Relaxed structures from a DFT study of interstitial H at the Σ5 (310)[001] symmetric tilt grain boundary in fluorite CoSi2

They can include metastable forms and reference structures, such as a clean host or a free molecule. Learned potentials proposed many of the starting structures, and made any amorphous part.

A bicrystal and its third vector (Co58HSi116), relaxed in r2SCAN:
175
Lattice="10.6311 0 0 0 8.4046 -0.0032 -0.0001 -0.0095 24.8487" pbc="T T T"
Co 2.725 0.781 0.03
Si 3.655 7.068 0.006
Co 8.016 0.844 0.064
Si 0.06 6.963 0.959
Si 1.295 2.665 1.147
Si 9.298 2.702 1.143
Si 6.72 2.5 1.175
Si 3.935 2.687 1.155
Co 5.466 6.503 1.215
Co 7.832 4.401 1.833
Si 4.039 0.043 1.97
Si 6.632 0.029 1.98
Si 9.234 0.232 1.964
Si 1.42 0.254 1.955
Co 2.626 4.322 1.968
Co 5.313 1.774 2.72
Co 10.605 1.849 2.805
Si 1.357 5.993 2.816
Si 9.258 5.997 2.779
Si 3.974 5.965 2.875
Si 6.676 6.003 3.004
Si 9.234 3.527 3.614
Co 2.654 7.715 3.633
Si 1.34 3.505 3.662
Si 3.983 3.471 3.667
Si 6.612 3.481 3.654
Co 8 7.723 3.669
Co 10.597 5.187 4.439
Si 1.315 0.984 4.492
Si 3.997 0.979 4.493
Si 6.621 0.973 4.5
Si 9.304 1.002 4.51
Co 5.303 5.146 4.559
Co 2.663 2.644 5.341
Co 7.944 2.662 5.32
Si 1.317 6.86 5.321
Si 3.979 6.861 5.337
Si 9.302 6.87 5.342
Si 6.636 6.872 5.371
Si 1.326 4.359 6.13
Co 5.303 0.146 6.198
Co 10.624 0.141 6.174
Si 3.97 4.32 6.212
Si 6.642 4.333 6.218
Si 9.284 4.352 6.151
Si 1.321 1.823 7.019
Si 9.284 1.83 7.016
Co 2.649 6.026 7.019
Co 7.973 6.037 7.027
Si 3.968 1.815 7.06
Si 6.639 1.826 7.062
Co 0.01 3.534 7.813
Si 1.324 7.708 7.826
Si 9.277 7.737 7.85
Co 5.312 3.514 7.921
Si 3.984 7.693 7.876
Si 6.619 7.692 7.886
Si 1.297 5.235 8.68
Si 3.931 5.166 8.707
Si 6.701 5.163 8.705
Si 9.349 5.246 8.663
Co 2.6 0.945 8.758
Co 7.96 0.965 8.767
Si 9.31 2.663 9.448
Si 1.296 2.687 9.513
Si 3.897 2.703 9.497
Si 6.669 2.744 9.631
Co 5.31 6.783 9.628
Co 0 7.035 9.565
Si 3.972 0.094 10.344
Si 6.595 0.088 10.359
Co 2.547 4.361 10.447
Co 8.17 4.367 10.375
Si 1.28 0.3 10.577
Si 9.277 0.284 10.571
Co 5.184 1.838 11.135
Si 1.38 6.228 11.121
Si 9.225 6.232 11.124
Si 6.692 5.876 11.184
Si 3.896 6.067 11.182
Co 10.556 2.11 11.304
Co 0.023 4.667 11.965
Co 6.578 3.619 12.222
Si 4.213 3.759 12.161
Si 1.756 3.101 12.342
Si 3.407 1.257 12.403
Si 6.972 1.294 12.389
Si 8.836 3.254 12.393
Co 2.622 7.566 12.504
Co 7.916 7.608 12.465
Si 10.563 1.432 13.381
Co 5.195 1.961 13.642
Si 1.337 5.681 13.567
Si 9.335 5.707 13.572
Si 6.721 5.792 13.567
Si 3.923 5.89 13.589
H 6.314 3.338 13.782
Co 2.82 3.979 14.245
Co 7.939 4.067 14.388
Si 9.22 8.131 14.389
Si 1.388 8.156 14.398
Si 4.002 8.374 14.407
Si 6.607 8.372 14.396
Co 5.322 6.633 15.14
Si 1.374 2.394 15.196
Si 9.256 2.401 15.23
Co 0.022 6.525 15.231
Si 3.959 2.393 15.447
Si 6.653 2.392 15.424
Si 1.401 4.856 16.039
Co 2.635 0.672 16.095
Co 7.98 0.669 16.078
Si 4.021 4.913 16.081
Si 6.631 4.931 16.117
Si 9.27 4.879 16.084
Co 0.022 3.201 16.85
Si 1.326 7.388 16.934
Si 4.006 7.417 16.933
Si 6.631 7.409 16.934
Si 9.319 7.397 16.928
Co 5.319 3.244 17.024
Co 2.684 5.725 17.746
Si 1.325 1.522 17.768
Si 3.987 1.513 17.814
Si 6.649 1.519 17.81
Si 9.315 1.529 17.759
Co 7.964 5.741 17.776
Si 1.337 4.034 18.574
Si 9.305 4.027 18.558
Co 0.01 8.247 18.604
Co 5.321 8.239 18.637
Si 3.977 4.061 18.668
Si 6.657 4.074 18.664
Si 1.347 6.556 19.446
Co 2.649 2.351 19.462
Co 7.983 2.366 19.462
Si 3.986 6.561 19.498
Si 6.66 6.574 19.498
Si 9.308 6.566 19.451
Co 10.617 4.852 20.242
Si 1.356 0.646 20.283
Si 4.005 0.695 20.33
Si 6.642 0.695 20.321
Si 9.305 0.679 20.255
Co 5.312 4.879 20.37
Si 1.274 3.14 21.098
Si 3.922 3.223 21.145
Si 9.333 3.155 21.122
Si 6.694 3.224 21.15
Co 2.669 7.416 21.205
Co 8.03 7.446 21.192
Si 1.316 5.721 21.878
Si 6.736 5.69 21.934
Si 9.333 5.702 21.943
Co 10.629 1.343 21.994
Co 5.313 1.604 22.068
Si 3.955 5.638 22.093
Co 2.451 4.018 22.811
Si 4.028 8.292 22.816
Si 6.656 8.296 22.787
Co 8.078 4.035 22.886
Si 1.353 8.099 23.008
Si 9.35 8.086 23.016
Si 9.252 2.166 23.542
Si 1.402 2.151 23.552
Si 6.731 2.33 23.616
Si 3.933 2.516 23.624
Co 5.448 6.543 23.574
Co 0.076 6.267 23.733
Co 10.607 3.714 24.402
Si 6.376 4.616 24.656
Co 4.039 4.769 24.673
Si 1.797 5.13 24.826
Si 8.869 5.284 24.778
Si 7.246 7.128 24.827
